Relaxed surfaces of Ba2TaIrO6 (Fm-3m)

Miller indices refer to the conventional cell with roughly a = 8.1 Å. A slab's termination, or an adsorbate's site, needn't be the most stable one. Unless it was free, the lattice is the bulk crystal's, which may come from another functional.

A (100) slab (6 Ba, 3 Ir, 18 O and 3 Ta atoms), relaxed in PBEsol with the first 10 atoms held:
30
Lattice="5.6984 0 0 0 5.6984 0 0 0 25.9029" pbc="T T F"
O 2.849 2.849 11.929
O 0 0 11.988
Ba 2.849 0 11.959
Ba 0 2.849 11.959
Ta 0 0 13.974
O 1.404 1.404 13.974
O 4.295 1.404 13.974
Ir 2.849 2.849 13.974
O 1.404 4.295 13.974
O 4.295 4.295 13.974
O 0 0 7.832
O 2.849 2.849 7.933
Ba 2.849 0 8.008
Ba 0 2.849 8.008
Ir 0 0 9.883
O 1.444 1.444 9.888
O 4.254 1.444 9.888
Ta 2.849 2.849 9.901
O 1.444 4.254 9.888
O 4.254 4.254 9.888
O 0 0 15.987
O 2.849 2.849 16
Ba 2.849 0 16.102
Ba 0 2.849 16.102
Ir 0 0 17.943
Ta 2.849 2.849 17.882
O 1.458 1.458 17.985
O 4.24 1.458 17.985
O 1.458 4.24 17.985
O 4.24 4.24 17.985

A (111) slab (12 Ba, 6 Ir, 36 O and 6 Ta atoms), relaxed in PBEsol:
60
Lattice="5.6984 0 0 0 9.87 0 0 0 29.7583" pbc="T T F"
Ir 0 0.028 8.625
O 1.562 0.974 8.682
O 4.136 0.974 8.682
O 0 8.059 8.703
Ba 0 3.541 8.844
Ba 2.849 7.881 8.953
O 1.372 5.782 9.136
O 4.326 5.782 9.136
O 2.849 3.267 9.161
Ta 2.849 1.733 10.188
Ta 0 6.504 10.201
O 2.849 9.842 11.208
O 1.407 2.397 11.329
O 4.292 2.397 11.329
Ba 2.849 4.947 11.292
O 1.418 7.457 11.309
O 4.28 7.457 11.309
O 0 4.938 11.382
Ba 0 9.834 11.588
Ir 0 3.269 12.536
Ir 2.849 8.251 12.5
O 0 1.627 13.745
Ba 2.849 1.653 13.725
O 1.438 4.12 13.73
O 4.26 4.12 13.73
Ba 0 6.569 13.699
O 2.849 6.572 13.739
O 1.412 9.059 13.745
O 4.286 9.059 13.745
Ta 0 0 14.879
Ta 2.849 4.935 14.879
O 1.412 0.811 16.013
O 4.286 0.811 16.013
O 2.849 3.298 16.02
O 1.438 5.75 16.029
O 4.26 5.75 16.029
O 0 8.243 16.013
Ba 2.849 8.217 16.033
Ba 0 3.301 16.059
Ir 0 6.601 17.222
Ir 2.849 1.619 17.258
Ba 0 0.036 18.171
O 1.418 2.413 18.449
O 4.28 2.413 18.449
O 0 4.932 18.377
O 1.407 7.473 18.43
O 4.292 7.473 18.43
O 2.849 0.028 18.55
Ba 2.849 4.923 18.466
Ta 0 3.365 19.557
Ta 2.849 8.137 19.571
O 1.372 4.088 20.623
O 4.326 4.088 20.623
O 2.849 6.603 20.597
Ba 2.849 1.989 20.806
Ba 0 6.329 20.914
O 0 1.811 21.055
O 1.562 8.896 21.076
O 4.136 8.896 21.076
Ir 0 9.842 21.134

A (210) slab (12 Ba, 6 Ir, 36 O and 6 Ta atoms), relaxed in PBEsol:
60
Lattice="8.0588 0 0 -4.0294 9.01 0 0 0 26.612" pbc="T T F"
O 3.939 4.055 7.855
Ba 2.093 8.314 8.045
O -0.217 1.064 8.826
O 4.165 1.084 8.856
Ba 1.946 2.536 9.044
O 2.013 5.725 9.017
Ta 4.024 5.414 9.076
O -2.038 5.447 9.165
Ir -0.045 5.65 9.263
O -0.061 7.544 9.263
Ba 5.999 2.743 9.607
O 4.053 7.34 9.563
O 0.166 4.076 10.37
Ta 3.943 0.147 10.489
O 2.005 0.184 10.549
Ir -0.019 0.064 10.558
O 1.963 8.972 10.605
O 3.906 4.524 10.71
O 4.066 1.822 11.532
O -0.051 1.756 11.584
Ba -2.071 6.423 11.619
Ba 2.026 6.386 11.601
Ta 0.035 3.527 12.347
O 6.088 3.646 12.319
O -0.077 8.103 12.281
O 4.075 8.066 12.439
O 1.999 3.551 12.468
Ir 4.032 3.604 12.49
O 0.01 5.381 13.132
Ba 2.06 0.913 13.323
Ba 5.999 0.889 13.289
O 4.019 5.431 13.48
Ir -0.003 7.208 14.122
O 2.03 7.261 14.144
O -0.046 2.746 14.173
O 4.107 2.709 14.331
O -2.059 7.166 14.293
Ta 3.994 7.285 14.265
O 0.051 0.046 15.028
Ba -1.959 4.389 14.993
Ba 2.004 4.426 15.011
O -0.036 8.99 15.08
O 0.124 6.288 15.902
O 2.067 1.84 16.007
O 6.054 1.618 16.063
Ir 0.019 1.738 16.054
Ta 4.115 1.655 16.123
O 3.864 6.736 16.242
O -0.023 3.472 17.049
Ba -1.97 8.069 17.005
O 4.091 3.268 17.349
Ir 4.075 5.162 17.349
O -1.991 5.365 17.447
Ta 0.005 5.398 17.536
O 2.016 5.087 17.595
Ba 2.084 8.276 17.568
O 0.217 0.738 17.786
O 3.893 0.718 17.756
Ba 1.936 2.498 18.567
O 0.09 6.757 18.757

A (110) slab (8 Ba, 4 Ir, 24 O and 4 Ta atoms), relaxed in PBEsol:
40
Lattice="5.6984 0 0 0 8.0588 0 0 0 27.2385" pbc="T T F"
O 4.581 0 7.957
O 1.869 4.029 8.284
Ir 0.264 0 9.143
Ba 3.093 1.879 9.176
O 0.182 2.067 9.248
O 0.182 5.992 9.248
Ba 3.093 6.18 9.176
Ta 0.396 4.029 9.404
O 4.273 4.029 10.488
O 1.531 0 10.665
O 4.227 0 10.997
O 1.34 4.029 10.99
Ta 2.808 0 12.237
O 2.837 1.992 12.202
Ba 5.661 1.972 12.159
Ir 2.929 4.029 12.167
O 2.837 6.066 12.202
Ba 5.661 6.086 12.159
O 1.245 0 13.532
O 4.469 4.029 13.478
O 1.604 4.029 13.707
O 4.078 0 13.76
O 0.012 2.037 15.036
Ta 0.042 4.029 15.001
O 0.012 6.022 15.036
Ir 5.618 0 15.072
Ba 2.886 2.057 15.08
Ba 2.886 6.002 15.08
O 1.509 0 16.249
O 4.32 4.029 16.241
O 1.318 4.029 16.573
O 4.275 0 16.751
Ta 2.453 0 17.835
O 2.667 1.963 17.99
O 2.667 6.096 17.99
Ba 5.455 2.15 18.062
Ir 2.585 4.029 18.096
Ba 5.455 5.909 18.062
O 0.98 0 18.954
O 3.966 4.029 19.282

A (211) slab (14 Ba, 7 Ir, 42 O and 7 Ta atoms), relaxed in PBEsol:
70
Lattice="5.6984 0 0 0 13.9583 0 0 0 27.339" pbc="T T F"
O 0.081 3.777 7.182
O 0.082 10.782 7.475
Ir 0.082 5.039 8.383
Ba 0.082 8.27 8.461
Ba 0.082 1.517 8.654
O 2.931 8.344 8.839
O 2.931 1.431 8.902
Ta 0.082 11.832 8.946
O 1.55 12.905 9.363
O 4.311 12.904 9.362
O 1.42 6.006 9.513
O 4.442 6.006 9.513
Ta 2.931 7.075 10.24
Ir 2.931 0.077 10.337
Ba 2.931 3.558 10.3
O 0.082 10.509 10.286
O 0.082 3.355 10.46
Ba 2.931 10.45 10.472
O 1.528 8.18 11.177
O 4.333 8.18 11.177
O 1.49 1.138 11.285
O 4.372 1.138 11.285
Ba 0.082 5.826 11.947
O 2.931 5.823 11.945
Ir 0.082 9.331 11.993
O 2.931 12.729 12.021
Ta 0.082 2.338 12.057
Ba 0.082 12.901 12.143
O 1.527 10.49 12.849
O 4.334 10.49 12.849
O 1.489 3.465 12.862
O 4.372 3.465 12.862
Ba 2.931 8.078 13.629
O 0.082 8.159 13.61
O 0.082 1.146 13.729
Ba 2.931 1.228 13.71
Ir 2.931 4.653 13.67
Ta 2.931 11.632 13.67
O 1.489 5.841 14.477
O 4.372 5.841 14.477
O 1.527 12.774 14.49
O 4.334 12.774 14.49
Ba 0.082 10.363 15.196
Ta 0.082 6.968 15.282
O 2.931 10.535 15.318
Ir 0.082 13.933 15.346
Ba 0.082 3.48 15.392
O 2.931 3.482 15.394
O 1.49 8.167 16.054
O 4.372 8.167 16.054
O 1.528 1.125 16.162
O 4.333 1.125 16.162
O 0.082 5.951 16.879
Ba 2.931 12.814 16.867
Ba 2.931 5.748 17.039
Ir 2.931 9.229 17.002
Ta 2.931 2.231 17.099
O 0.082 12.754 17.053
O 1.42 3.299 17.826
O 4.442 3.3 17.826
O 1.55 10.359 17.976
O 4.311 10.359 17.977
O 2.931 7.874 18.437
Ta 0.082 11.431 18.393
O 2.931 0.962 18.5
Ba 0.082 7.789 18.685
Ba 0.082 1.035 18.878
Ir 0.082 4.267 18.956
O 0.082 12.482 19.864
O 0.081 5.528 20.157

A (311) slab (20 Ba, 10 Ir, 60 O and 10 Ta atoms), relaxed in PBEsol:
100
Lattice="9.87 0 0 3.29 10.9117 0 0 0 27.9491" pbc="T T F"
O 2.393 1.116 7.519
Ir 1.029 0.245 8.354
Ba 6.636 1.005 8.54
O 3.457 6.7 8.545
O 7.568 3.705 8.579
Ba 8.231 6.454 8.599
O 9.251 9.086 8.597
O 2.386 3.503 8.705
O 4.137 9.262 8.765
Ta 3.248 1.958 9.172
Ta 4.893 7.516 9.326
O 4.972 2.858 9.533
O 4.259 0.239 9.611
O 9.107 0.273 9.647
Ba 9.836 3.077 9.606
Ba 11.503 8.384 9.559
O 5.854 5.795 9.653
O 10.489 5.798 9.742
O 6.673 8.396 9.658
Ir 6.585 3.971 10.253
Ir 8.289 9.42 10.264
Ba 3.262 4.946 10.662
O 7.402 2.192 10.892
O 9.951 10.446 10.886
O 2.594 2.071 10.979
O 8.185 4.985 11.004
O 9.018 7.671 11.035
O 4.224 7.633 11.074
Ba 5.009 10.379 11.105
Ta 8.3 0.487 11.473
Ta 9.89 5.948 11.537
Ba 4.993 1.495 12.12
O 9.879 1.482 12.088
O 10.709 4.217 12.068
O 5.657 4.25 12.128
O 11.506 6.93 12.122
O 12.349 9.679 12.101
Ba 6.624 6.904 12.203
O 7.357 9.699 12.153
Ir 1.653 2.474 12.748
Ir 3.272 7.929 12.823
O 7.477 0.726 13.308
Ba 9.891 8.937 13.324
O 2.451 0.723 13.431
O 3.294 3.488 13.407
Ba 8.217 3.472 13.354
O 9.095 6.151 13.414
O 4.09 6.189 13.468
O 4.935 8.927 13.459
Ta 4.935 4.464 13.975
Ta 6.58 9.92 13.975
O 4.935 0 14.49
O 5.78 2.739 14.481
O 10.645 2.776 14.535
O 6.576 5.439 14.542
O 7.419 8.204 14.518
Ba 1.653 5.455 14.595
O 12.263 8.202 14.641
Ba 13.139 10.903 14.625
Ir 6.598 0.999 15.126
Ir 8.217 6.454 15.201
Ba 3.246 2.024 15.746
O 8.234 1.998 15.827
O 4.213 4.678 15.821
Ba 4.877 7.433 15.829
O 5.803 10.14 15.796
O 10.681 10.16 15.848
O 9.031 4.711 15.881
O 9.861 7.446 15.861
Ta 9.85 2.979 16.412
Ta 11.44 8.441 16.476
Ba 8.15 9.461 16.844
O 0.852 1.257 16.915
O 5.646 1.294 16.876
O 1.685 3.943 16.945
O 7.276 6.857 16.971
O 2.468 6.736 17.057
O 3.209 9.394 17.063
Ba 6.608 3.982 17.287
Ir 3.285 4.957 17.697
Ir 4.871 10.419 17.685
O 9.251 3.13 18.207
O 3.197 0.532 18.291
O 4.016 3.132 18.296
Ba 9.904 5.851 18.343
O 5.611 8.689 18.338
O 10.633 8.655 18.302
Ba 8.237 0.544 18.39
O 4.898 6.07 18.416
Ta 4.977 1.412 18.623
Ta 6.622 6.97 18.777
O 7.484 5.425 19.244
O 9.023 10.578 19.184
O 6.413 2.227 19.404
Ba 1.639 2.474 19.35
O 2.302 5.223 19.37
Ba 3.234 7.923 19.409
O 3.909 10.754 19.352
Ir 8.841 8.683 19.595
O 7.477 7.812 20.43

A (100) slab (12 Ba, 6 Ir, 36 O and 6 Ta atoms), relaxed in PBEsol:
60
Lattice="5.6984 0 0 0 11.3969 0 0 0 27.947" pbc="T T F"
O 0 11.069 7.896
Ba 0 8.593 8.012
O 2.849 8.702 7.965
Ba 2.849 11.306 8.052
O 1.502 1.44 9.805
O 4.197 1.44 9.805
Ir 0 0.006 9.867
O 1.406 7.121 9.899
O 4.292 7.121 9.899
Ta 2.849 8.44 9.857
O 1.453 4.209 9.987
O 4.246 4.209 9.987
Ir 0 5.625 9.987
O 1.44 9.937 9.975
O 4.258 9.937 9.975
Ta 2.849 2.867 10.095
Ba 0 2.82 11.901
Ba 2.849 5.754 11.927
O 2.849 8.495 11.921
Ba 0 8.558 11.941
Ba 2.849 11.29 11.92
O 0 0.091 12.004
O 2.849 2.728 11.967
O 0 5.774 11.969
Ta 0 0.012 13.945
O 1.405 4.289 13.905
O 4.294 4.289 13.905
O 1.401 9.996 13.948
O 4.297 9.996 13.948
O 1.405 1.41 14.042
O 4.294 1.41 14.042
Ir 2.849 2.849 13.974
Ta 0 5.686 14.002
O 1.401 7.099 13.999
O 4.297 7.099 13.999
Ir 2.849 8.548 13.974
O 0 5.608 15.944
Ba 0 2.879 16.046
O 2.849 2.97 15.98
Ba 2.849 5.806 16.027
Ba 0 8.537 16.006
O 2.849 8.6 16.026
O 0 11.321 15.978
Ba 2.849 11.341 16.02
Ta 2.849 2.832 17.852
Ir 0 0.073 17.96
O 1.453 1.49 17.96
O 4.246 1.49 17.96
O 1.44 7.159 17.972
O 4.258 7.159 17.972
O 1.406 9.974 18.048
O 4.292 9.974 18.048
O 1.502 4.259 18.142
O 4.197 4.259 18.142
Ir 0 5.692 18.08
Ta 2.849 8.655 18.09
Ba 2.849 5.789 19.895
Ba 0 8.502 19.935
O 2.849 8.393 19.982
O 0 6.026 20.051
